Relaxed structures: Pnma MoO3(100) on Fm-3m Mg2Si(111)

6 cells of MoO3(100) on 5 of Mg2Si(111), with [001] along [1-21]; the film is strained by +1.0% and −0.8% in the plane and +0.1% along its normal. The learned potential PET-MAD placed the film on the substrate, for up to three pairs of terminations. DFT then relaxed up to 6 Å on each side of the interface, with the rest of the substrate held and the rest of the film rigid, and the same atoms of each slab alone.

The interface (70 Mg, 36 Mo, 108 O and 35 Si atoms), relaxed in r2SCAN+rVV10:
249
Lattice="0 7.7426 0 -11.1754 -3.8713 0 0 0 57.6" pbc="T T F"
Mg -6.705 -1.288 6.552
Mg -8.94 2.584 6.552
Mg -4.47 2.584 6.552
Mg 0 2.583 6.552
Mg -2.235 6.455 6.552
Si -8.94 0.001 7.231
Si -4.47 0.001 7.231
Si 0 0.001 7.231
Si -6.705 3.872 7.231
Si -2.235 3.872 7.231
Mg -8.939 -2.58 8.222
Mg -11.174 1.291 8.222
Mg -6.704 1.291 8.222
Mg -2.234 1.291 8.222
Mg -4.469 5.163 8.222
Mg -8.939 0 10.001
Mg -4.469 0 10.001
Mg 0.001 0 10.001
Mg -6.704 3.872 10.001
Mg -2.234 3.872 10.001
Si -8.94 -2.58 10.934
Si -6.705 1.291 10.934
Si -2.235 1.291 10.934
Si -4.47 5.162 10.934
Si 0.001 5.162 10.934
Mg -6.705 -1.29 11.83
Mg -8.94 2.581 11.83
Mg -4.47 2.581 11.83
Mg 0 2.581 11.83
Mg -2.235 6.452 11.83
Mg -8.94 -2.581 13.655
Mg -6.705 1.29 13.655
Mg -2.235 1.29 13.655
Mg -4.47 5.162 13.655
Mg 0 5.162 13.655
Si -6.705 -1.29 14.567
Si -8.94 2.581 14.567
Si -4.47 2.581 14.567
Si 0 2.581 14.567
Si -2.235 6.452 14.567
Mg -8.94 0 15.48
Mg -4.47 0 15.48
Mg 0 0 15.48
Mg -6.705 3.871 15.48
Mg -2.235 3.871 15.48
Mg -6.705 -1.29 17.305
Mg -8.94 2.581 17.305
Mg -4.47 2.581 17.305
Mg 0 2.581 17.305
Mg -2.235 6.452 17.305
Si -8.94 0 18.217
Si -4.47 0 18.217
Si 0 0 18.217
Si -6.705 3.871 18.217
Si -2.235 3.871 18.217
Mg -8.94 -2.581 19.129
Mg -6.705 1.29 19.129
Mg -2.235 1.29 19.129
Mg -4.47 5.162 19.129
Mg 0 5.162 19.129
Mg -8.94 0 20.954
Mg -4.47 0 20.954
Mg 0 0 20.954
Mg -6.705 3.871 20.954
Mg -2.235 3.871 20.954
Si -8.94 -2.581 21.867
Si -6.705 1.29 21.867
Si -2.235 1.29 21.867
Si -4.47 5.162 21.867
Si 0 5.162 21.867
Mg -6.705 -1.29 22.779
Mg -8.94 2.581 22.779
Mg -4.47 2.581 22.779
Mg 0 2.581 22.779
Mg -2.235 6.452 22.779
Mg -8.94 -2.581 24.604
Mg -6.705 1.29 24.604
Mg -2.235 1.29 24.604
Mg -4.47 5.162 24.604
Mg 0 5.162 24.604
Si -8.935 2.612 25.487
Si -4.47 2.605 25.52
Si -2.226 6.469 25.477
Si -6.713 -1.347 25.553
Si -0.005 2.537 25.592
Mg -8.935 0.024 26.382
Mg -4.502 0.033 26.417
Mg -11.173 3.829 26.427
Mg -6.685 3.811 26.456
Mg -2.222 3.886 26.479
Mg -8.981 2.689 28.229
Mg -2.248 6.513 28.174
Mg -6.698 -1.204 28.369
Mg -4.466 2.707 28.366
Mg -11.142 -1.172 28.454
Si -8.891 0.245 28.944
Si -4.557 0.09 29.031
Si -2.144 4.03 29.149
Si -11.086 3.896 29.539
Si -6.856 3.93 29.583
Mg -2.424 1.156 30.261
Mg -8.847 -1.915 30.47
Mg -3.733 5.578 30.627
Mg -10.923 0.925 30.736
Mg -6.788 0.922 30.72
O -10.986 2.957 30.967
O -6.736 2.952 30.962
O -10.507 -1.061 31.293
O -7.207 -1.033 31.296
O -2.886 -0.471 31.41
O -3.138 2.542 31.435
O -3.347 4.948 32.547
O -10.713 1.044 32.801
O -6.886 1.055 32.809
O -8.834 2.997 32.95
Mo -10.693 3 33.019
Mo -6.97 2.999 33.036
O -10.783 -2.898 33.094
Mo -6.96 -0.952 33.092
Mo -10.693 -0.94 33.097
Mo -3.242 3.175 33.06
O -6.936 4.857 33.086
Mo -3.175 -0.613 33.187
O -5.048 -0.889 33.416
O -8.83 -0.929 33.495
O -3.156 1.087 33.493
O -5.011 3.006 33.502
O -1.385 3.101 33.526
O -1.426 6.693 33.635
O -10.604 2.933 35.124
O -6.992 2.88 35.097
O -6.957 -0.9 35.21
O -3.236 -0.998 35.328
O -10.66 -0.948 35.251
O -3.236 3.037 35.293
O -8.775 -2.893 35.62
O -8.815 0.999 35.622
O -5.085 1.001 35.628
O -1.351 0.984 35.634
O -5.176 4.86 35.635
O -1.287 4.873 35.69
Mo -8.814 -1.06 35.875
Mo -5.101 -1.078 35.881
Mo -8.807 2.817 35.877
Mo -5.09 2.806 35.866
Mo -1.356 3.072 35.886
Mo -1.338 6.92 35.874
O -8.819 -0.965 37.535
O -5.094 -0.965 37.535
O -8.819 2.906 37.535
O -5.094 2.906 37.535
O -1.369 2.906 37.535
O -1.369 6.777 37.535
O -10.68 -2.905 38.146
O -10.68 0.966 38.146
O -6.955 0.966 38.146
O -3.23 0.966 38.146
O -6.955 4.838 38.146
O -3.23 4.838 38.146
Mo -10.681 -2.753 39.812
Mo -10.681 1.119 39.812
Mo -6.955 1.119 39.812
Mo -3.23 1.119 39.812
Mo -6.955 4.99 39.812
Mo -3.23 4.99 39.812
O -10.68 -1.015 40.042
O -6.955 -1.015 40.042
O -3.23 -1.015 40.042
O -10.68 2.856 40.042
O -6.955 2.856 40.042
O -3.23 2.856 40.042
O -8.818 -3.025 40.328
O -8.818 0.847 40.328
O -5.093 0.847 40.328
O -1.367 0.847 40.328
O -5.093 4.718 40.328
O -1.367 4.718 40.328
O -10.682 -3.033 42.164
O -10.682 0.838 42.164
O -6.956 0.838 42.164
O -3.231 0.838 42.164
O -6.956 4.709 42.164
O -3.231 4.709 42.164
O -8.819 -1.171 42.449
O -5.094 -1.171 42.449
O -8.819 2.7 42.449
O -5.094 2.7 42.449
O -1.369 2.7 42.449
O -1.369 6.571 42.449
Mo -8.819 0.566 42.68
Mo -5.094 0.566 42.68
Mo -1.369 0.566 42.68
Mo -8.819 4.437 42.68
Mo -5.094 4.437 42.68
Mo -1.369 4.437 42.68
O -8.819 0.717 44.346
O -5.094 0.717 44.346
O -1.369 0.717 44.346
O -8.819 4.588 44.346
O -5.094 4.588 44.346
O -1.369 4.588 44.346
O -10.68 -1.222 44.968
O -6.955 -1.223 44.968
O -10.68 2.649 44.968
O -6.955 2.649 44.968
O -3.23 2.649 44.968
O -3.23 6.52 44.968
Mo -10.681 -1.369 46.633
Mo -6.956 -1.369 46.633
Mo -10.681 2.502 46.633
Mo -6.956 2.502 46.633
Mo -3.231 2.502 46.633
Mo -3.231 6.373 46.633
O -10.688 -3.103 46.868
O -10.688 0.769 46.868
O -6.963 0.768 46.868
O -3.238 0.768 46.868
O -6.963 4.64 46.868
O -3.238 4.64 46.868
O -8.824 -1.103 47.142
O -5.099 -1.103 47.142
O -8.824 2.769 47.142
O -5.099 2.769 47.142
O -1.374 2.769 47.142
O -1.374 6.64 47.142
O -10.686 -1.113 48.993
O -6.961 -1.113 48.993
O -3.236 -1.113 48.993
O -10.686 2.758 48.993
O -6.961 2.758 48.993
O -3.236 2.758 48.993
O -8.824 -2.975 49.289
O -8.824 0.896 49.289
O -5.099 0.896 49.289
O -1.374 0.896 49.289
O -5.099 4.767 49.289
O -1.374 4.767 49.289
Mo -8.821 -0.841 49.516
Mo -5.096 -0.841 49.516
Mo -8.821 3.031 49.516
Mo -5.096 3.03 49.516
Mo -1.371 3.031 49.516
Mo -1.371 6.902 49.516
O -8.822 -0.997 51.174
O -5.097 -0.997 51.174
O -8.822 2.875 51.174
O -5.097 2.874 51.174
O -1.372 2.875 51.174
O -1.372 6.746 51.174

The strained slab of Pnma MoO3(100) alone (36 Mo and 108 O atoms), relaxed in r2SCAN+rVV10:
144
Lattice="0 7.7426 0 -11.1754 -3.8713 0 0 0 33.6" pbc="T T F"
O -10.762 -0.942 6.935
O -10.762 2.928 6.936
O -7.032 -1.147 6.953
O -3.316 -1.145 6.953
O -7.032 2.723 6.952
O -3.316 2.721 6.952
Mo -7.037 -1.302 8.61
Mo -10.762 -0.783 8.592
Mo -7.037 2.57 8.61
Mo -3.311 2.57 8.61
Mo -10.762 3.088 8.592
Mo -3.311 6.441 8.611
O -10.76 -2.912 8.827
O -7.036 0.832 8.842
O -3.308 0.832 8.84
O -10.76 0.959 8.826
O -7.036 4.703 8.843
O -3.309 4.704 8.845
O -8.898 -1.02 9.118
O -5.173 -1.031 9.127
O -5.173 2.842 9.127
O -8.898 2.852 9.118
O -1.448 2.852 9.118
O -1.447 6.723 9.118
O -10.761 -1.001 10.97
O -7.035 -1.03 10.972
O -3.311 -1.032 10.973
O -7.035 2.84 10.973
O -3.311 2.842 10.972
O -10.761 2.872 10.97
O -8.897 -2.897 11.254
O -8.896 0.974 11.254
O -5.175 0.974 11.257
O -1.449 0.974 11.254
O -5.172 4.846 11.256
O -1.452 4.846 11.254
Mo -8.896 -0.761 11.486
Mo -5.172 -0.759 11.486
Mo -8.896 3.11 11.486
Mo -5.172 3.113 11.486
Mo -1.448 3.11 11.486
Mo -1.448 6.981 11.486
O -8.897 -0.916 13.148
O -5.172 -0.916 13.148
O -8.897 2.956 13.148
O -5.172 2.956 13.148
O -1.447 2.956 13.148
O -1.447 6.827 13.148
O -10.758 -2.855 13.76
O -10.758 1.016 13.76
O -7.033 1.016 13.76
O -3.308 1.016 13.76
O -7.033 4.887 13.76
O -3.308 4.887 13.76
Mo -10.759 -2.703 15.426
Mo -10.759 1.168 15.426
Mo -7.034 1.168 15.426
Mo -3.309 1.168 15.426
Mo -7.034 5.04 15.426
Mo -3.309 5.04 15.426
O -10.759 -0.966 15.655
O -7.034 -0.966 15.655
O -3.308 -0.966 15.655
O -10.759 2.906 15.655
O -7.034 2.906 15.655
O -3.308 2.906 15.655
O -8.896 -2.975 15.941
O -8.896 0.896 15.941
O -5.171 0.896 15.941
O -1.446 0.896 15.941
O -5.171 4.768 15.941
O -1.446 4.768 15.941
O -10.76 -2.983 17.777
O -10.76 0.888 17.777
O -7.035 0.888 17.777
O -3.31 0.888 17.777
O -7.035 4.759 17.777
O -3.31 4.759 17.777
O -8.897 -1.122 18.063
O -5.172 -1.122 18.063
O -8.897 2.749 18.063
O -5.172 2.75 18.063
O -1.447 2.75 18.063
O -1.447 6.621 18.063
Mo -8.898 0.615 18.293
Mo -5.172 0.615 18.293
Mo -1.447 0.615 18.293
Mo -8.898 4.487 18.293
Mo -5.172 4.487 18.293
Mo -1.447 4.487 18.293
O -8.897 0.767 19.959
O -5.172 0.767 19.959
O -1.447 0.767 19.959
O -8.897 4.638 19.959
O -5.172 4.638 19.959
O -1.447 4.638 19.959
O -10.759 -1.173 20.581
O -7.034 -1.173 20.581
O -10.759 2.699 20.581
O -7.034 2.699 20.581
O -3.308 2.699 20.581
O -3.308 6.57 20.581
Mo -10.759 -1.319 22.246
Mo -7.034 -1.319 22.246
Mo -10.759 2.552 22.246
Mo -7.034 2.552 22.246
Mo -3.309 2.552 22.246
Mo -3.309 6.423 22.246
O -10.767 -3.053 22.482
O -10.767 0.818 22.482
O -7.042 0.818 22.482
O -3.316 0.818 22.482
O -7.042 4.689 22.482
O -3.316 4.689 22.482
O -8.903 -1.053 22.755
O -5.178 -1.053 22.755
O -8.903 2.818 22.755
O -5.178 2.818 22.755
O -1.452 2.818 22.755
O -1.452 6.69 22.755
O -10.764 -1.063 24.606
O -7.039 -1.063 24.606
O -3.314 -1.063 24.606
O -10.764 2.808 24.606
O -7.039 2.808 24.606
O -3.314 2.808 24.606
O -8.903 -2.926 24.902
O -8.903 0.946 24.902
O -5.177 0.946 24.902
O -1.452 0.946 24.902
O -5.177 4.817 24.902
O -1.452 4.817 24.902
Mo -8.9 -0.791 25.13
Mo -5.175 -0.791 25.13
Mo -8.9 3.08 25.13
Mo -5.175 3.08 25.13
Mo -1.449 3.08 25.13
Mo -1.449 6.952 25.13
O -8.9 -0.947 26.787
O -5.175 -0.947 26.787
O -8.9 2.924 26.787
O -5.175 2.924 26.787
O -1.45 2.924 26.787
O -1.45 6.795 26.787
